Relaxed point defects in Y2Ge2O7 (Fd-3m)

Each is one defect in a periodic cell, named by the atoms that it adds and removes. Nearby atoms may have rearranged, and its site needn't be the most stable one. Unless it was free, the lattice is the bulk crystal's, which may come from another functional.

One interstitial Cl atom (ClGe16O56Y16, charge -1), loosely relaxed in r2SCAN:
89
Lattice="0 9.9154 0 -9.9154 0 0 0 0 9.9154" pbc="T T T"
Ge -9.912 0.012 0.011
Y -0.019 4.94 0.033
Ge -4.947 4.961 0.011
O -6.172 3.679 0.74
O -1.279 8.702 0.739
O -3.97 0.988 0.987
O -6.736 1.17 1.169
O -5.761 6.185 1.229
O -3.788 8.139 1.169
O -8.689 9.113 1.229
O -0.63 1.257 1.257
O -8.601 3.238 1.251
O -3.7 4.33 1.255
O -8.681 6.192 1.263
O -1.719 6.274 1.251
O -6.24 8.634 1.694
O -0.921 4.037 1.852
Y -5.093 2.341 2.341
Cl -2.615 2.345 2.343
Y -2.615 9.78 2.341
Ge -9.833 2.525 2.525
Y -7.425 4.952 2.494
Ge -2.433 5.041 2.525
Ge -4.986 7.423 2.463
Y -0.005 7.448 2.494
Ge -7.451 9.887 2.463
O -8.601 1.251 3.237
O -3.707 6.273 3.238
O -6.171 0.74 3.677
O -6.144 3.68 3.682
O -6.194 6.667 3.72
O -8.207 8.68 3.72
O -4.218 8.703 3.677
O -1.277 8.73 3.682
O -9.037 3.766 3.765
O -1.193 5.838 3.765
O -0.923 1.852 4.036
O -3.106 4.037 4.036
O -8.655 6.219 4.213
O -3.702 1.258 4.328
Y -0.018 0.035 4.941
Y -4.924 4.94 4.94
Ge -4.946 0.012 4.961
Y -7.428 2.494 4.954
Ge -2.434 2.525 5.04
Ge -9.891 4.983 4.983
Ge -7.432 7.442 4.958
Y -2.465 7.448 4.952
O -6.196 8.678 5.686
O -1.194 3.766 5.837
O -5.761 1.229 6.185
O -8.682 1.263 6.191
O -8.655 4.215 6.219
O -6.673 6.202 6.201
O -3.695 6.193 6.191
O -0.745 6.219 6.219
O -8.672 8.2 6.201
O -3.729 9.113 6.185
O -1.719 1.252 6.272
O -3.708 3.24 6.272
O -6.194 3.721 6.666
O -1.238 8.68 6.666
Ge -4.987 2.464 7.422
Y -0.005 2.494 7.446
Ge -7.432 4.959 7.442
Y -2.464 4.953 7.447
Y -4.978 7.39 7.389
Ge 0.001 7.442 7.441
Y -7.485 9.897 7.388
Ge -2.495 9.888 7.421
O -3.789 1.17 8.137
O -8.672 6.202 8.2
O -6.33 8.545 8.544
O -6.241 1.696 8.632
O -3.262 8.634 8.632
O -1.279 0.74 8.701
O -8.207 3.721 8.679
O -4.219 3.679 8.701
O -1.277 3.681 8.729
O -6.195 5.688 8.677
O -1.238 6.667 8.679
O -9.187 8.679 8.677
O -8.688 1.23 9.113
O -3.729 6.186 9.112
Y -2.618 2.343 9.777
Y -5.104 9.77 9.767
Ge -7.451 2.464 9.887
Y -7.485 7.39 9.894
Ge -2.495 7.423 9.887

One interstitial Cl atom (ClGe16O56Y16, charge +1), loosely relaxed in r2SCAN:
89
Lattice="0 9.9154 0 -9.9154 0 0 0 0 9.9154" pbc="T T T"
Ge -4.939 4.929 0.019
O -1.26 8.682 0.7
O -6.14 3.678 0.766
O -0.508 1.37 1.102
O -3.875 8.073 1.081
O -3.807 1.129 1.151
O -6.711 1.23 1.242
O -8.551 3.331 1.213
O -8.671 6.203 1.247
O -8.685 9.132 1.232
O -3.674 4.193 1.286
O -5.749 6.15 1.251
O -1.731 6.266 1.252
O -1.078 3.875 1.724
O -6.23 8.66 1.709
Y -2.683 9.38 2.272
Ge -9.734 2.577 2.378
Cl -2.461 1.854 2.499
Y -5.039 2.435 2.489
Y -7.407 4.975 2.485
Ge -2.459 5.004 2.5
Y -9.873 7.432 2.507
Ge -5.035 7.397 2.472
Ge -7.458 9.908 2.476
O -8.711 1.252 3.249
O -3.706 6.267 3.226
O -6.221 0.759 3.723
O -1.269 2.054 3.689
O -9.093 3.74 3.729
O -6.192 3.719 3.725
O -1.221 5.757 3.736
O -6.215 6.663 3.731
O -8.207 8.685 3.723
O -4.256 8.684 3.695
O -1.267 8.707 3.691
O -3.234 3.876 3.881
O -8.674 6.215 4.203
O -3.858 1.374 4.451
Ge -4.988 0.021 5.006
Y -7.429 2.499 4.986
Ge -9.907 4.97 4.966
Y -4.966 4.98 4.964
Ge -7.443 7.44 4.968
Y -2.452 7.432 5
Y -9.908 9.868 4.965
Ge -2.58 2.577 5.14
O -6.205 8.67 5.714
O -1.228 3.74 5.78
O -8.705 1.243 6.167
O -1.709 1.253 6.162
O -8.673 4.211 6.2
O -6.683 6.211 6.207
O -3.711 6.205 6.2
O -0.754 6.215 6.199
O -8.692 8.218 6.181
O -3.726 9.133 6.188
O -5.786 1.23 6.259
O -3.744 3.332 6.324
O -6.208 3.722 6.687
O -1.234 8.685 6.666
Y -7.463 0 7.41
Y -9.887 2.5 7.443
Ge -7.431 4.967 7.443
Ge -9.905 7.44 7.43
Y -4.977 7.416 7.426
Ge -2.482 9.909 7.415
Ge -4.987 2.486 7.468
Y -2.475 4.977 7.463
O -3.716 1.23 8.163
O -8.666 6.21 8.19
O -6.247 8.645 8.626
O -3.247 8.659 8.642
O -1.234 0.759 8.652
O -6.18 1.708 8.693
O -8.187 3.722 8.664
O -4.192 3.677 8.735
O -1.236 3.718 8.682
O -6.186 5.701 8.686
O -1.226 6.662 8.657
O -9.158 8.67 8.667
O -8.615 1.23 9.088
O -3.707 6.149 9.124
Y -2.472 2.433 9.833
Ge -2.485 7.396 9.837
Y -5.045 9.895 9.829
Ge -9.867 0.02 9.885
Ge -7.405 2.487 9.885
Y -9.911 4.979 9.907
Y -7.445 7.415 9.895

One interstitial Cl atom (ClGe16O56Y16, charge +3), loosely relaxed in r2SCAN:
89
Lattice="0 9.9154 0 -9.9154 0 0 0 0 9.9154" pbc="T T T"
Ge -0.004 0.012 0.018
Y -2.49 2.457 0.029
Ge -2.352 7.335 0.021
Y -4.627 9.222 0.148
O -6.385 3.889 0.657
O -1.172 8.629 0.775
O -6.614 1.473 1.046
O -3.795 4.155 1.237
O -1.673 6.106 1.242
O -8.68 6.215 1.222
O -5.695 6.272 1.223
O -8.6 9.196 1.227
O -3.788 1.062 1.257
O -0.783 1.219 1.269
O -8.809 3.349 1.294
O -3.488 8.003 1.456
O -1.324 3.644 1.745
O -6.151 8.687 1.779
Ge -0.044 2.472 2.517
Ge -2.493 4.916 2.488
Y -7.432 4.999 2.478
Y -0.011 7.385 2.51
Y -2.414 9.897 2.548
Y -4.833 2.474 2.625
Ge -4.936 7.37 2.579
Ge -7.452 9.799 2.581
O -8.608 1.263 3.169
O -3.736 6.114 3.293
O -6.178 0.753 3.663
O -9.177 3.703 3.729
O -6.188 3.713 3.687
O -3.215 3.667 3.709
O -1.25 5.698 3.716
O -6.217 6.666 3.736
O -1.203 1.668 3.766
O -8.232 8.648 3.755
O -4.184 8.641 3.774
O -1.209 8.651 3.757
O -3.693 1.224 4.222
O -8.684 6.196 4.197
Y -7.478 2.513 4.931
Y -4.972 4.98 4.943
Ge -2.428 2.476 4.96
Ge -0.004 4.963 4.957
Ge -7.458 7.422 4.968
Y -2.457 7.403 4.975
Ge -4.948 9.905 4.969
Y -0.001 9.892 5.002
O -1.224 3.715 5.725
O -6.219 8.701 5.709
O -3.668 3.304 6.124
O -8.678 1.256 6.205
O -5.713 1.28 6.176
O -1.744 1.252 6.235
O -8.665 4.228 6.172
O -6.671 6.223 6.178
O -3.73 6.194 6.201
O -0.759 6.205 6.198
O -8.663 8.21 6.208
O -3.729 9.164 6.242
O -6.213 3.749 6.635
O -1.221 8.685 6.672
Ge -4.877 2.589 7.246
Y -0.058 2.499 7.405
Ge -7.455 5.021 7.398
Y -2.48 4.982 7.448
Ge -9.907 7.448 7.422
Y -5.011 7.428 7.364
Y -7.468 9.869 7.396
Ge -2.457 9.89 7.436
O -3.83 1.291 8.208
O -8.657 6.265 8.177
O -6.389 1.948 8.576
O -8.345 3.824 8.602
O -4.245 3.769 8.607
O -6.204 5.768 8.633
O -1.291 0.76 8.703
O -1.291 3.699 8.704
O -1.194 6.639 8.668
O -3.108 8.588 8.66
O -9.156 8.733 8.666
O -6.17 8.734 8.684
O -8.722 1.33 9.193
O -3.715 6.23 9.185
Cl -5.42 1.618 9.79
Ge -7.752 2.755 9.913
Ge -4.986 5.002 9.893
Y -0.062 5.004 9.91
Y -7.482 7.456 9.879

One interstitial Cl atom (ClGe16O56Y16, atomic moments summing to 1 μB), loosely relaxed in r2SCAN:
89
Lattice="0 9.9154 0 -9.9154 0 0 0 0 9.9154" pbc="T T T"
Ge -9.904 0.011 0.01
Y -0.016 4.942 0.034
Ge -4.948 4.97 0.01
O -6.18 3.691 0.744
O -1.268 8.694 0.744
O -3.906 1.053 1.051
O -6.728 1.186 1.185
O -8.613 3.25 1.248
O -5.756 6.195 1.233
O -1.709 6.261 1.248
O -3.773 8.147 1.185
O -8.679 9.117 1.233
O -0.63 1.253 1.252
O -3.706 4.329 1.252
O -8.684 6.189 1.256
O -6.221 8.653 1.698
O -1.022 3.936 1.833
Cl -2.685 2.273 2.271
Y -5.168 2.378 2.377
Y -2.58 9.707 2.377
Ge -9.819 2.508 2.507
Y -7.43 4.975 2.501
Ge -2.45 5.055 2.507
Y -9.898 7.444 2.501
Ge -4.989 7.425 2.473
Ge -7.45 9.885 2.472
O -8.614 1.248 3.249
O -3.711 6.26 3.249
O -6.18 0.744 3.689
O -6.173 3.705 3.705
O -6.197 6.672 3.723
O -8.202 8.677 3.723
O -4.214 8.695 3.689
O -1.253 8.701 3.705
O -9.062 3.753 3.753
O -1.205 5.812 3.753
O -1.024 1.832 3.934
O -3.126 3.934 3.934
O -8.66 6.214 4.212
O -3.706 1.253 4.326
Y -0.015 0.036 4.944
Y -4.923 4.944 4.944
Ge -4.947 0.011 4.969
Y -7.431 2.501 4.976
Ge -9.9 4.973 4.973
Ge -7.433 7.442 4.964
Y -2.458 7.443 4.976
Ge -2.451 2.508 5.055
O -6.195 8.679 5.698
O -1.205 3.753 5.811
O -5.756 1.234 6.194
O -8.684 1.258 6.188
O -8.66 4.214 6.214
O -6.671 6.202 6.201
O -3.7 6.19 6.188
O -0.745 6.214 6.213
O -8.672 8.203 6.201
O -3.726 9.118 6.194
O -1.709 1.248 6.26
O -3.71 3.25 6.26
O -6.197 3.724 6.671
O -1.235 8.677 6.671
Y -9.897 2.501 7.442
Ge -4.989 2.473 7.423
Ge -7.432 4.965 7.441
Y -2.457 4.976 7.442
Ge -9.909 7.441 7.441
Y -4.974 7.395 7.393
Y -7.479 9.901 7.393
Ge -2.486 9.885 7.423
O -3.773 1.186 8.145
O -8.672 6.202 8.202
O -6.287 8.587 8.585
O -1.268 0.744 8.692
O -6.221 1.7 8.652
O -8.203 3.724 8.676
O -4.214 3.691 8.692
O -1.254 3.704 8.7
O -6.194 5.7 8.678
O -1.235 6.672 8.676
O -9.174 8.68 8.678
O -3.259 8.653 8.652
O -8.679 1.234 9.117
O -3.725 6.195 9.117
Y -2.583 2.376 9.704
Y -5.074 9.801 9.802
Ge -7.449 2.474 9.884
Y -7.478 7.396 9.898
Ge -2.485 7.425 9.884

One interstitial Cl atom (ClGe16O56Y16, charge +2, atomic moments summing to 0.9 μB), loosely relaxed in r2SCAN:
89
Lattice="0 9.9154 0 -9.9154 0 0 0 0 9.9154" pbc="T T T"
Y -2.434 2.449 0.029
Ge -2.378 7.361 0.012
Ge -9.911 9.911 0.008
Ge -7.662 2.624 0.073
Y -4.714 9.223 0.212
O -6.338 3.835 0.737
O -1.198 8.643 0.768
O -0.76 1.225 1.248
O -3.775 4.166 1.201
O -1.678 6.119 1.227
O -8.687 6.201 1.231
O -5.708 6.263 1.224
O -8.65 9.153 1.239
O -3.721 1.056 1.252
O -8.811 3.341 1.273
O -6.907 1.431 1.386
O -3.513 8.018 1.448
O -1.312 3.661 1.726
O -6.174 8.675 1.787
Y -4.94 2.45 2.545
Ge -0.044 2.482 2.512
Ge -2.498 4.92 2.471
Y -7.452 4.982 2.495
Y 0 7.412 2.502
Ge -7.469 9.902 2.521
Ge -4.952 7.37 2.579
Y -2.409 9.903 2.564
O -8.711 1.238 3.264
O -3.739 6.122 3.283
O -6.201 0.755 3.726
O -1.243 1.695 3.728
O -9.175 3.717 3.728
O -6.199 3.709 3.697
O -3.246 3.667 3.667
O -1.255 5.699 3.71
O -6.222 6.655 3.74
O -8.209 8.669 3.732
O -4.197 8.646 3.764
O -1.207 8.651 3.76
O -3.72 1.227 4.208
O -8.692 6.207 4.203
Y -7.477 2.502 4.939
Ge -2.457 2.481 4.929
Y -4.97 4.977 4.926
Ge -0.012 4.964 4.955
Ge -7.457 7.44 4.965
Y -2.464 7.41 4.969
Y -9.895 9.899 4.986
Ge -4.958 9.91 4.972
O -1.238 3.717 5.708
O -6.213 8.695 5.724
O -3.692 3.331 6.083
O -8.666 1.25 6.217
O -1.703 1.239 6.175
O -5.717 1.266 6.214
O -8.687 4.214 6.193
O -6.691 6.222 6.194
O -3.732 6.198 6.194
O -0.762 6.206 6.191
O -8.667 8.215 6.211
O -3.726 9.148 6.226
O -6.223 3.756 6.604
O -1.228 8.672 6.669
Ge -4.892 2.609 7.232
Y -0.033 2.501 7.405
Ge -7.461 4.986 7.418
Y -2.476 4.981 7.431
Ge -9.911 7.441 7.422
Y -5.014 7.425 7.367
Y -7.456 9.888 7.425
Ge -2.445 9.903 7.408
O -3.607 1.396 7.998
O -8.679 6.227 8.189
O -6.275 2.001 8.617
O -4.228 3.821 8.556
O -1.242 0.756 8.682
O -1.274 3.706 8.687
O -8.286 3.761 8.654
O -6.221 5.748 8.654
O -1.218 6.648 8.659
O -9.154 8.698 8.667
O -6.183 8.709 8.694
O -3.159 8.651 8.688
O -8.67 1.269 9.17
O -3.738 6.255 9.174
Cl -5.128 1.683 9.785
Ge -4.989 4.996 9.894
Y -0.038 4.981 9.901
Y -7.504 7.432 9.876
